Relaxed structures: Ga3Ti on amorphous SiO2

The learned potential PET-MAD made the oxide and the electrode by melting and quenching. DFT then relaxed the atoms toward forces of 0.1 eV/Å.

A periodic stack of oxide and electrode (Ga49O68Si34Ti16), relaxed in r2SCAN:
167
Lattice="10.5 0 0 0 10.5 0 0 0 25.036" pbc="T T T"
Si 6.569 5.542 0.301
Si 3.82 6.67 0.446
O 8.964 3.309 0.492
O 2.959 5.334 0.838
O 5.365 0.023 0.901
Si 4.02 0.967 0.933
O 5.334 6.367 0.874
Si 0.328 7.835 0.945
O 7.952 0.195 0.984
O 9.21 8.008 1.002
O 0.602 6.243 1.05
O 2.738 0.05 1.272
O 0.899 3.566 1.308
O 3.381 7.979 1.256
O 7.756 5.708 1.4
Si 1.546 5.051 1.578
Si 9.907 3.066 1.785
Si 8.376 7.06 2.019
O 4.124 2.122 2.083
O 1.086 8.686 2.122
Si 2.648 9.154 2.067
O 9.766 1.506 2.314
Si 8.273 0.807 2.442
O 7.322 2.084 2.697
O 7.177 7.898 2.7
O 9.416 4.047 2.974
O 9.509 6.768 3.127
O 1.645 5.095 3.197
O 5.622 3.945 3.423
O 3.421 9.48 3.475
Si 4.428 2.775 3.551
O 7.923 10.226 3.626
O 3.421 6.984 3.915
Si 6.73 2.841 3.995
Si 7.278 8.77 4.058
O 3.052 3.18 4.302
O 5.465 1.877 4.514
Si 4.104 8.397 4.488
Si 9.407 4.069 4.593
Si 1.843 4.238 4.565
O 5.717 8.703 4.634
Si 9.64 7.01 4.708
O 7.993 3.272 4.95
O 0.42 3.516 4.977
O 0.695 7.425 5.039
O 8.429 8.087 5.044
Si 2.282 6.958 5.156
O 9.299 5.529 5.304
O 2.234 5.401 5.654
O 3.17 8.192 5.878
Ga 4.922 1.086 7.885
Ga 7.131 7.412 7.894
Ga 2.931 2.66 7.964
Ga 0.617 1.972 8.463
Ga 9.081 3.454 8.684
Ga 5.016 3.988 8.729
Ga 5.375 9.159 8.659
Ga 1.844 8.629 8.768
Ga 10.243 9.847 8.773
Ga 6.879 2.183 9.106
Ga 0.01 5.511 9.095
Ga 2.51 6.293 9.148
Ga 5.064 6.616 9.115
Ga 7.794 9.725 9.47
Ti 7.333 5.192 9.63
Ga 9.006 7.475 9.62
Ga 3.335 10.446 9.738
Ti 9.261 1.276 10.272
Ga 3.809 2.453 10.469
Ga 1.228 2.405 10.931
Ti 5.85 0.26 11.112
Ti 6.751 7.683 11.147
Ga 1.509 5.056 11.217
Ga 0.995 10.339 11.198
Ti 4.301 5.525 11.448
Ga 8.949 3.597 11.527
Ga 1.216 7.696 11.582
Ti 6.024 3.047 11.652
Ga 4.105 8.558 11.739
Ti 9.12 9.289 11.937
Ti 9.439 6.264 11.981
Ti 3.291 0.649 12.338
Ga 6.985 5.39 12.298
Ga 7.921 1.34 12.591
Ti 2.81 3.371 12.843
Ti 0.002 1.522 13.169
Ga 6.773 9.46 13.222
Ga 0.222 4.289 13.416
Ga 5.247 7.048 13.449
Ti 2.641 6.247 13.466
Ga 5.411 1.535 13.718
Ga 1.969 9.215 13.658
Ga 5.136 4.301 13.785
Ti 7.856 3.639 14.146
Ti 7.989 7.327 14.081
Ti 0.198 7.239 14.29
Ga 9.65 9.652 14.579
Ga 2.4 1.484 14.663
Ti 4.568 9.566 14.7
Ga 8.29 1.298 15.401
Ga 3.264 3.782 15.513
Ga 9.215 5.484 15.735
Ga 6.526 5.304 15.838
Ga 1.381 5.262 15.893
Ga 2.585 7.7 15.923
Ga 7.035 9.472 15.951
Ga 10.007 3.151 16.075
Ga 5.22 7.402 16.081
Ga 0.397 0.895 16.189
Ga 5.53 1.042 16.28
Ga 2.762 10.279 16.531
Ga 8.903 7.937 16.709
Ga 5.397 3.4 16.908
Ga 0.598 8.897 16.985
Ga 3.881 5.518 17.642
O 7.499 0.051 19.26
O 9.392 1.921 19.526
O 1.778 2.223 19.689
O 6.644 7.714 19.712
O 6.955 2.731 19.986
O 4.402 2.943 19.961
Si 7.932 1.437 20.097
O 1.36 6.128 20.218
Si 7.052 9.229 20.153
Si 0.254 2.295 20.321
O 5.835 5.176 20.418
Si 3.036 2.533 20.719
Si 5.736 3.562 20.671
O 0.08 3.821 20.917
Si 6.468 6.587 20.944
O 6 9.932 21.234
Si 1.295 4.842 21.285
O 8.201 9.05 21.337
O 0.34 1.152 21.442
O 2.58 3.883 21.506
Si 1.605 7.158 21.498
O 3.104 7.723 21.456
O 7.915 6.153 21.569
O 7.935 1.073 21.713
O 3.369 1.328 21.754
O 0.658 8.413 21.859
O 5.555 7.365 22.052
Si 7.332 10.134 22.233
O 5.568 3.3 22.283
O 1.33 5.9 22.549
Si 4.167 7.984 22.648
Si 0.28 0.954 23.02
O 7.945 3.337 23.103
Si 8.481 6.225 23.093
O 4.001 9.564 23.102
Si 3.268 0.53 23.165
O 9.158 7.637 23.344
Si 10.358 8.665 23.254
O 9.79 10.2 23.349
O 1.699 0.393 23.513
O 10.402 2.404 23.632
Si 6.446 3.105 23.63
O 9.566 5.088 23.577
O 6.999 9.773 23.766
O 3.778 7.045 23.911
Si 9.288 3.534 23.956
O 7.152 6.197 23.995
O 6.456 1.645 24.264
O 3.823 1.439 24.416
O 0.819 8.387 24.539
O 6.071 4.069 24.882
Si 6.689 0.261 25.026

A periodic stack of oxide and electrode (Ga49O68Si34Ti16), relaxed in r2SCAN:
167
Lattice="10.5 0 0 0 10.5 0 0 0 27.0758" pbc="T T T"
O 7.444 6.623 0.121
O 5.818 4.519 0.412
Si 4.048 7.634 0.479
Si 5.682 2.955 0.793
O 9.87 3.09 0.842
O 7.197 2.382 0.883
Si 0.768 3.932 0.973
Si 6.416 5.857 1.1
O 7.753 9.105 1.115
O 2.081 3.026 1.269
O 5.186 6.876 1.342
O 3.292 8.654 1.459
Si 8.641 2.364 1.639
O 9.059 0.82 1.832
O 2.994 0.722 1.984
O 4.701 2.804 2.083
Si 3.149 2.304 2.248
O 0.547 4.95 2.207
Si 8.526 9.873 2.312
O 7.252 5.44 2.422
Si 3.084 9.741 2.62
O 9.766 8.929 2.706
O 8.356 3.095 3.063
O 1.746 9.351 3.409
Si 7.901 4.552 3.616
O 7.543 10.102 3.572
Si 0.332 5.437 3.732
O 4.286 9.771 3.704
O 2.799 2.669 3.778
O 0.679 6.996 3.792
Si 0.406 8.564 3.784
O 9.275 5.222 4.177
O 5.29 6.654 4.329
O 6.723 4.398 4.738
O 1.414 4.712 4.695
O 0.539 1.042 4.82
Si 2.622 3.694 5.016
Si 5.426 5.261 5.216
Si 7.266 10.01 5.164
O 4.057 4.404 5.306
O 10.405 9.007 5.263
Si 4.396 10.05 5.299
O 5.859 0.266 5.519
O 7.032 8.429 5.525
Si 5.664 7.556 5.678
Si 10.166 0.013 5.805
O 3.113 0.371 5.822
O 8.554 0.18 5.938
Si 1.722 1.191 5.996
O 4.478 8.601 6.046
O 2.145 2.732 6.25
O 5.752 6.168 6.58
O 0.686 0.418 7.062
Ga 1.49 5.686 8.345
Ga 8.372 7.706 8.723
Ga 6.026 8.148 9.44
Ga 0.358 8.115 9.471
Ga 3.866 4.995 9.619
Ga 0.599 3.535 9.68
Ga 1.544 0.355 9.959
Ga 9.646 1.3 9.961
Ga 6.43 5.585 10.008
Ga 5.38 0.927 10.111
Ga 9.421 5.655 10.096
Ga 3.919 9.367 10.051
Ga 8.119 3.438 10.241
Ga 3.127 2.451 10.36
Ga 8.397 9.548 10.623
Ga 1.883 6.211 10.886
Ti 5.567 3.365 11.088
Ti 4.563 7.121 11.615
Ti 7.495 1.312 11.85
Ti 7.516 7.283 11.785
Ga 2.232 8.593 11.882
Ga 5.971 9.547 12.163
Ga 10.233 7.907 12.284
Ga 0.937 4.326 12.399
Ga 10.133 0.194 12.471
Ga 9.691 2.651 12.519
Ga 3.698 4.651 12.519
Ga 2.353 0.696 12.598
Ga 4.808 1.477 12.767
Ga 6.181 5.287 12.936
Ga 9.111 5.588 12.959
Ti 1.837 6.492 13.666
Ti 8.361 9.176 13.703
Ga 7.697 3.172 13.928
Ga 6.064 7.766 14.015
Ga 3.671 8.578 14.107
Ti 1.121 9.467 14.282
Ti 5.229 3.368 14.597
Ga 2.523 3.628 14.619
Ti 6.449 0.569 14.799
Ti 9.119 1.066 14.945
Ga 1.079 1.663 14.926
Ti 10.165 4.059 14.854
Ti 4.123 5.892 14.932
Ti 3.557 0.837 14.973
Ga 10.034 7.106 14.961
Ti 7.472 5.775 15.14
Ga 1.603 5.418 16.273
Ga 7.437 9.059 16.313
Ti 2.422 7.919 16.363
Ti 7.671 2.909 16.47
Ga 5.505 7.416 16.676
Ga 10.163 9.206 16.684
Ga 5.264 1.887 16.879
Ga 1.905 10.384 17.008
Ga 3.566 3.735 17.11
Ga 5.836 4.837 17.076
Ga 4.515 9.79 17.135
Ga 10.045 2.82 17.376
Ga 8.934 5.097 17.357
Ga 8.656 0.581 17.617
Ga 1.797 2.162 17.83
Ga 0.019 6.871 17.788
Ga 3.63 6.188 18.04
Ga 6.405 0.279 18.49
O 0.604 6.953 19.897
O 1.463 1.543 20.552
O 0.935 4.314 20.764
O 2.223 9.31 20.841
Si 1.164 8.067 21.04
Si 0.421 5.796 21.141
Si 0.838 2.813 21.407
Si 2.116 0.341 21.489
O 10.289 8.745 21.561
O 9.799 2.467 21.657
O 9.425 5.728 21.76
O 3.454 1.079 22.072
O 1.418 6.771 22.058
O 7.229 2.264 22.287
O 4.286 6.385 22.434
O 8.911 0.118 22.598
Si 8.738 1.703 22.591
O 7.09 6.883 22.562
O 1.089 0.142 22.744
O 1.687 2.868 22.797
O 4.11 3.757 22.824
Si 10.238 9.745 22.827
Si 3.226 2.401 23.047
Si 8.373 5.968 22.987
Si 5.617 6.937 23.251
O 7.694 4.609 23.494
Si 4.051 5.2 23.588
Si 7.334 3.079 23.733
O 5.37 8.429 23.804
O 8.734 2.3 24.133
O 9.179 6.613 24.222
O 10.246 9.003 24.232
O 5.391 5.752 24.402
O 3.573 1.901 24.539
O 2.808 5.178 24.628
O 6.084 2.787 24.674
O 5.519 0.202 25.067
Si 10.131 7.622 25.05
Si 5.014 1.709 25.248
Si 5.666 9.113 25.239
O 1.081 6.987 25.273
O 7.182 8.763 25.66
Si 2.019 5.838 25.899
O 4.663 8.524 26.352
O 9.514 7.983 26.497
O 1.103 4.745 26.679
O 4.858 2.09 26.79
O 3.049 6.52 26.94
Si 7.966 8.126 26.924

A periodic stack of oxide and electrode (Ga49O68Si34Ti16), relaxed in r2SCAN:
167
Lattice="10.5 0 0 0 10.5 0 0 0 27.8443" pbc="T T T"
O 5.104 2.383 0.116
O 8.039 9.248 0.793
Si 9.428 8.412 0.878
O 3.016 1.151 1.095
Si 6.546 9.77 1.051
O 10.412 9.501 1.512
Si 5.658 2.207 1.621
O 6.415 0.781 1.718
O 9.665 7.061 1.775
O 5.997 8.61 2.013
O 6.289 3.634 2.177
O 0.841 1.208 2.264
O 4.003 5.254 2.439
O 1.811 6.882 2.354
Si 2.422 1.552 2.587
Si 10.376 0.041 2.727
O 4.347 2.488 2.671
Si 0.276 6.505 2.84
Si 4.904 4.038 3.019
O 0.222 4.897 3.04
O 8.915 0.634 3.209
Si 3.169 6.48 3.161
O 2.007 2.99 3.311
O 4.195 7.682 3.47
Si 5.717 8.222 3.53
O 2.978 0.438 3.661
Si 0.669 3.649 3.986
O 0.467 9.801 4.035
O 9.796 2.826 4.261
O 6.716 7.133 4.256
O 10.429 7.137 4.284
O 5.938 9.579 4.397
Si 8.826 1.56 4.568
O 5.103 4.312 4.573
O 2.645 6.046 4.606
O 7.279 1.989 4.947
Si 3.265 0.422 5.259
O 4.393 1.619 5.406
O 1.227 4.051 5.473
Si 0.359 10.201 5.595
O 9.569 0.701 5.763
Si 5.943 1.846 5.939
Si 2.103 5.331 5.929
Si 7.061 6.983 5.866
Si 10.27 7.26 5.883
O 1.778 0.446 5.981
O 4.006 9.646 5.997
Si 5.646 9.596 6.008
Si 5.089 4.58 6.179
O 8.672 6.88 6.168
O 0.071 8.793 6.36
O 6.192 5.739 6.451
O 0.956 6.333 6.589
O 6.392 8.29 6.596
O 6.253 0.436 6.694
O 3.54 4.918 6.67
O 5.746 3.214 6.805
Ga 3.956 0.147 9.426
Ga 9.425 9.581 9.494
Ga 5.681 8.826 9.553
Ga 0.044 5.207 9.725
Ga 7.989 7.6 9.685
Ga 0.626 2.795 9.843
Ga 1.379 9.986 9.805
Ga 8.405 2.694 9.851
Ga 3.732 6.764 9.936
Ga 5.085 2.209 10.133
Ga 7.654 5.017 10.06
Ga 7.37 0.504 10.238
Ga 4.983 4.636 10.493
Ga 1.425 7.072 10.808
Ga 2.316 1.632 11.236
Ti 6.075 6.879 11.361
Ti 9.861 1.023 11.578
Ti 3.151 9.019 11.679
Ti 9.391 6.486 11.771
Ga 5.504 10.148 11.815
Ga 9.75 3.762 11.995
Ga 0.056 8.937 11.955
Ti 7.951 9.072 12.15
Ga 3.308 3.714 12.395
Ga 3.602 6.579 12.703
Ga 1.186 5.183 12.758
Ga 6.156 2.754 12.939
Ga 7.609 4.797 12.892
Ga 1.587 0.045 13.114
Ti 4.043 1.313 13.46
Ga 7.12 7.154 13.683
Ga 7.071 0.51 13.783
Ti 0.968 2.483 13.762
Ti 1.486 7.617 13.794
Ti 5.02 8.669 13.913
Ga 8.85 2.42 13.985
Ti 5.244 5.102 13.956
Ga 9.431 7.746 14.133
Ti 9.717 10.437 14.284
Ti 9.859 4.998 14.651
Ti 2.694 4.529 14.842
Ti 2.645 9.7 15.324
Ga 3.484 7.06 15.49
Ga 5.185 3.005 15.646
Ga 7.248 4.655 15.612
Ti 7.565 9.07 15.596
Ga 5.229 0.176 15.67
Ga 2.79 1.902 15.686
Ga 5.967 6.897 15.93
Ga 10.496 8.714 16.241
Ga 0.659 0.787 16.541
Ga 1.012 6.229 16.454
Ga 0.926 3.562 16.575
Ga 8.515 0.74 16.674
Ga 8.985 3.115 16.656
Ga 8.768 6.72 16.815
Ti 4.663 8.748 17.43
Ga 3.537 3.813 17.715
Ga 2.308 7.722 17.897
Ga 4.908 1.464 18
Ga 6.758 10.219 18.018
Ga 2.698 10.378 18.04
Ga 4.383 6.156 18.1
Ga 6.93 7.438 18.35
Ga 1.925 2.129 18.777
O 9.363 9.62 20.415
O 1.734 8.885 20.998
O 7.324 8.102 21.272
Si 0.288 9.565 21.298
O 0.626 0.636 21.476
O 4.555 8.657 21.474
O 2.955 6.658 21.653
Si 8.495 9.133 21.748
Si 2.984 8.266 21.844
O 5.519 6.219 21.908
Si 5.884 7.813 21.997
O 1.258 2.989 22.369
Si 4.063 5.849 22.54
O 9.954 8.769 22.5
O 3.538 4.329 22.562
Si 0.765 1.515 22.798
O 7.737 10.089 22.85
Si 2.114 4.016 23.284
O 2.75 8.574 23.432
O 1.26 5.364 23.632
O 6.135 8.207 23.554
O 9.943 1.457 23.795
O 1.692 0.75 23.936
O 4.094 6.443 24.062
Si 7.033 9.411 24.172
O 2.421 3.303 24.693
Si 3.298 7.711 24.712
O 10.152 7.037 24.938
Si 0.407 0.788 24.981
O 6.03 10.372 25.012
Si 0.916 6.028 25.093
O 8.16 8.781 25.151
O 0.019 9.818 25.501
O 2.113 7.019 25.576
Si 9.659 8.426 25.648
O 4.131 8.668 25.705
O 0.614 1.942 26.116
Si 1.564 3.285 26.067
O 0.784 4.732 26.116
Si 4.906 10.018 26.15
O 3.833 0.72 26.409
O 2.666 3.071 27.221
O 9.751 8.025 27.205
O 5.695 9.761 27.534
Si 3.617 1.814 27.598
